Relaxed structures: C2/m Nb2Se(100) on P63mc AlN(10-10)

3 cells of Nb2Se(100) on 6 of AlN(10-10), with [001] along [1-210]; the film is strained by −0.1% and −3.3% in the plane and +1.3% along its normal. The learned potential PET-MAD placed the film on the substrate, for up to three pairs of terminations. DFT then relaxed up to 6 Å on each side of the interface, with the rest of the substrate held and the rest of the film rigid, and the same atoms of each slab alone.

The interface (84 Al, 84 N, 48 Nb and 24 Se atoms), relaxed in r2SCAN+rVV10:
240
Lattice="9.3047 0 0 0 9.9436 0 0 0 44.8" pbc="T T F"
N 3.1 3.088 6.791
N 6.202 3.088 6.791
N 9.303 3.088 6.791
N 3.1 8.06 6.791
N 6.202 8.06 6.791
N 9.303 8.06 6.791
Al 3.099 4.838 6.987
Al 6.2 4.838 6.987
Al 9.302 4.838 6.987
Al 3.099 9.81 6.987
Al 6.2 9.81 6.987
Al 9.302 9.81 6.987
N 1.548 0.605 7.62
N 4.65 0.605 7.62
N 7.751 0.605 7.62
Al 1.55 2.504 7.557
Al 4.652 2.504 7.557
Al 7.753 2.504 7.557
N 1.548 5.576 7.62
N 4.65 5.576 7.62
N 7.751 5.576 7.62
Al 1.55 7.476 7.557
Al 4.652 7.476 7.557
Al 7.753 7.476 7.557
N 1.55 3.065 9.43
N 4.651 3.065 9.43
N 7.753 3.065 9.43
N 1.55 8.037 9.43
N 4.651 8.037 9.43
N 7.753 8.037 9.43
Al 1.55 4.949 9.466
Al 4.651 4.949 9.466
Al 7.753 4.949 9.466
Al 1.55 9.921 9.466
Al 4.651 9.921 9.466
Al 7.753 9.921 9.466
N 3.1 0.586 10.317
N 6.202 0.586 10.317
N 9.303 0.586 10.317
Al 3.1 2.49 10.313
Al 6.202 2.49 10.313
Al 9.304 2.49 10.313
N 3.1 5.558 10.317
N 6.202 5.558 10.317
N 9.303 5.558 10.317
Al 3.1 7.461 10.313
Al 6.202 7.461 10.313
Al 9.304 7.461 10.313
N 0 3.066 12.111
N 3.102 3.066 12.111
N 6.203 3.066 12.111
Al 0 4.963 12.111
Al 3.102 4.963 12.111
Al 6.203 4.963 12.111
N 0 8.038 12.111
N 3.102 8.038 12.111
N 6.203 8.038 12.111
Al 0 9.935 12.111
Al 3.102 9.935 12.111
Al 6.203 9.935 12.111
N 1.551 0.58 13.006
N 4.652 0.58 13.006
N 7.754 0.58 13.006
Al 1.551 2.478 13.006
Al 4.652 2.478 13.006
Al 7.754 2.478 13.006
N 1.551 5.552 13.006
N 4.652 5.552 13.006
N 7.754 5.552 13.006
Al 1.551 7.449 13.006
Al 4.652 7.449 13.006
Al 7.754 7.449 13.006
N 1.551 3.066 14.797
N 4.652 3.066 14.797
N 7.754 3.066 14.797
Al 1.551 4.963 14.797
Al 4.652 4.963 14.797
Al 7.754 4.963 14.797
N 1.551 8.038 14.797
N 4.652 8.038 14.797
N 7.754 8.038 14.797
Al 1.551 9.935 14.797
Al 4.652 9.935 14.797
Al 7.754 9.935 14.797
N 0 0.58 15.693
N 3.102 0.58 15.693
N 6.203 0.58 15.693
Al 0 2.478 15.693
Al 3.102 2.478 15.693
Al 6.203 2.478 15.693
N 0 5.552 15.693
N 3.102 5.552 15.693
N 6.203 5.552 15.693
Al 0 7.449 15.693
Al 3.102 7.449 15.693
Al 6.203 7.449 15.693
N 0 3.066 17.483
N 3.102 3.066 17.483
N 6.203 3.066 17.483
Al 0 4.963 17.483
Al 3.102 4.963 17.483
Al 6.203 4.963 17.483
N 0 8.038 17.483
N 3.102 8.038 17.483
N 6.203 8.038 17.483
Al 0 9.935 17.483
Al 3.102 9.935 17.483
Al 6.203 9.935 17.483
N 1.551 0.58 18.378
N 4.652 0.58 18.378
N 7.754 0.58 18.378
Al 1.551 2.478 18.378
Al 4.652 2.478 18.378
Al 7.754 2.478 18.378
N 1.551 5.552 18.378
N 4.652 5.552 18.378
N 7.754 5.552 18.378
Al 1.551 7.449 18.378
Al 4.652 7.449 18.378
Al 7.754 7.449 18.378
Al 4.662 0.001 20.193
N 1.552 3.075 20.151
N 4.661 3.066 20.189
N 7.745 3.07 20.171
Al 1.543 4.968 20.17
Al 4.654 4.974 20.195
Al 7.743 4.969 20.179
N 1.542 8.039 20.16
N 4.664 8.038 20.183
N 7.728 8.042 20.154
Al 1.543 9.939 20.173
Al 7.745 9.935 20.171
N 3.087 0.604 21.047
Al 0.006 2.477 21.012
Al 3.1 7.424 21.023
Al 9.274 7.441 21.004
N 6.229 0.561 21.113
N 9.291 0.592 21.064
Al 3.088 2.494 21.05
Al 6.213 2.457 21.07
N 3.079 5.533 21.077
N 6.214 5.563 21.095
N 9.295 5.553 21.07
Al 6.211 7.46 21.106
N 0.076 3.095 22.779
N 3.108 8.065 22.777
N 9.189 8.071 22.752
Al 3.142 9.926 22.84
Al 9.201 0.005 22.868
N 3.052 3.079 22.898
N 6.196 3.094 22.883
Al 0.05 4.981 22.884
Al 3.062 5.024 22.947
Al 6.146 4.977 22.917
Al 6.239 0.019 23.001
N 6.248 8.035 22.982
Al 4.635 2.371 23.55
Al 1.486 7.607 23.55
N 1.518 0.412 23.712
N 4.648 0.599 23.656
Al 1.516 2.291 23.669
Al 7.829 2.608 23.679
N 4.628 5.606 23.686
Al 4.612 7.402 23.658
N 7.761 5.398 23.828
N 1.5 5.764 23.75
Al 7.819 7.302 23.782
N 7.778 0.751 23.862
Nb 1.212 9.791 25.834
Nb 8.044 4.893 25.936
Se 3.308 8.075 25.914
Nb 1.133 6.394 25.959
Nb 8.151 1.344 26.111
Se 3.127 1.578 26.104
Se 3.128 4.737 26.125
Nb 0.979 3.217 26.237
Nb 8.29 8.145 26.476
Se 6.207 3.106 26.786
Se 6.168 6.481 26.845
Se 6.169 9.712 26.82
Nb 3.787 9.745 27.942
Nb 3.84 3.14 28.047
Nb 3.786 6.472 27.965
Nb 1.438 1.475 28.35
Nb 1.428 4.807 28.396
Nb 1.456 8.102 28.352
Nb 8.436 3.118 28.558
Nb 8.473 6.429 28.569
Nb 8.494 9.765 28.587
Nb 6.131 1.46 28.87
Nb 6.133 4.771 28.875
Nb 6.14 8.092 28.938
Se 3.734 1.467 30.018
Se 3.735 4.819 30.033
Se 3.736 8.127 30.01
Nb 8.747 1.436 30.803
Nb 1.789 3.166 30.783
Nb 8.747 4.75 30.803
Nb 1.789 6.481 30.783
Nb 8.747 8.065 30.803
Nb 1.789 9.795 30.783
Se 6.729 3.095 30.956
Se 6.729 6.41 30.956
Se 6.729 9.724 30.956
Se 3.498 3.161 33.038
Se 3.498 6.475 33.038
Se 3.498 9.79 33.038
Nb 1.48 1.508 33.198
Nb 8.434 3.093 33.222
Nb 1.48 4.823 33.198
Nb 8.434 6.408 33.222
Nb 1.48 8.137 33.198
Nb 8.434 9.722 33.222
Se 6.506 1.459 34.011
Se 6.506 4.774 34.011
Se 6.506 8.088 34.011
Nb 4.134 1.494 35.063
Nb 4.134 4.808 35.063
Nb 4.134 8.123 35.063
Nb 1.764 3.146 35.359
Nb 1.764 6.46 35.359
Nb 1.764 9.775 35.359
Nb 8.745 1.466 35.66
Nb 8.745 4.781 35.66
Nb 8.745 8.095 35.66
Nb 6.415 3.127 36.054
Nb 6.415 6.442 36.054
Nb 6.415 9.756 36.054
Se 4.052 3.147 37.187
Se 4.052 6.461 37.187
Se 4.052 9.776 37.187
Nb 2.035 1.487 37.552
Nb 2.035 4.801 37.552
Nb 2.035 8.116 37.552
Nb 9.147 3.137 37.898
Nb 9.147 6.451 37.898
Nb 9.147 9.766 37.898
Se 7.098 1.476 38.061
Se 7.098 4.79 38.061
Se 7.098 8.104 38.061

The strained slab of C2/m Nb2Se(100) alone (48 Nb and 24 Se atoms), relaxed in r2SCAN+rVV10:
72
Lattice="9.3047 0 0 0 9.9436 0 0 0 25.6" pbc="T T F"
Se 3.078 1.465 6.742
Se 3.078 4.779 6.742
Se 3.078 8.094 6.742
Nb 1.037 3.119 6.909
Nb 1.037 6.433 6.909
Nb 1.037 9.748 6.909
Nb 8.166 1.457 7.207
Nb 8.166 4.771 7.207
Nb 8.166 8.086 7.207
Se 6.127 3.109 7.609
Se 6.127 6.424 7.609
Se 6.127 9.738 7.609
Nb 3.77 3.128 8.763
Nb 3.77 6.442 8.763
Nb 3.77 9.757 8.763
Nb 1.394 1.471 9.132
Nb 1.394 4.785 9.132
Nb 1.394 8.1 9.132
Nb 8.414 3.107 9.397
Nb 8.414 6.422 9.397
Nb 8.414 9.736 9.397
Nb 6.028 1.449 9.704
Nb 6.028 4.764 9.704
Nb 6.028 8.079 9.704
Se 3.649 1.481 10.792
Se 3.648 4.795 10.792
Se 3.649 8.11 10.792
Nb 8.672 1.432 11.604
Nb 1.715 3.162 11.583
Nb 8.672 4.747 11.604
Nb 1.715 6.477 11.583
Nb 8.672 8.061 11.604
Nb 1.715 9.791 11.583
Se 6.655 3.092 11.756
Se 6.655 6.406 11.756
Se 6.655 9.721 11.756
Se 3.423 3.157 13.839
Se 3.423 6.471 13.839
Se 3.423 9.786 13.839
Nb 1.406 1.505 13.998
Nb 8.36 3.09 14.022
Nb 1.406 4.819 13.998
Nb 8.36 6.404 14.022
Nb 1.406 8.134 13.998
Nb 8.36 9.719 14.022
Se 6.431 1.455 14.811
Se 6.431 4.77 14.811
Se 6.431 8.084 14.811
Nb 4.059 1.49 15.863
Nb 4.059 4.804 15.863
Nb 4.059 8.119 15.863
Nb 1.69 3.142 16.159
Nb 1.69 6.457 16.159
Nb 1.69 9.771 16.159
Nb 8.671 1.462 16.461
Nb 8.671 4.777 16.461
Nb 8.671 8.091 16.461
Nb 6.341 3.123 16.854
Nb 6.341 6.438 16.854
Nb 6.341 9.752 16.854
Se 3.977 3.143 17.988
Se 3.977 6.457 17.988
Se 3.977 9.772 17.988
Nb 1.96 1.483 18.352
Nb 1.96 4.798 18.352
Nb 1.96 8.112 18.352
Nb 9.072 3.133 18.699
Nb 9.072 6.448 18.699
Nb 9.072 9.762 18.699
Se 7.024 1.472 18.861
Se 7.024 4.786 18.861
Se 7.024 8.101 18.861
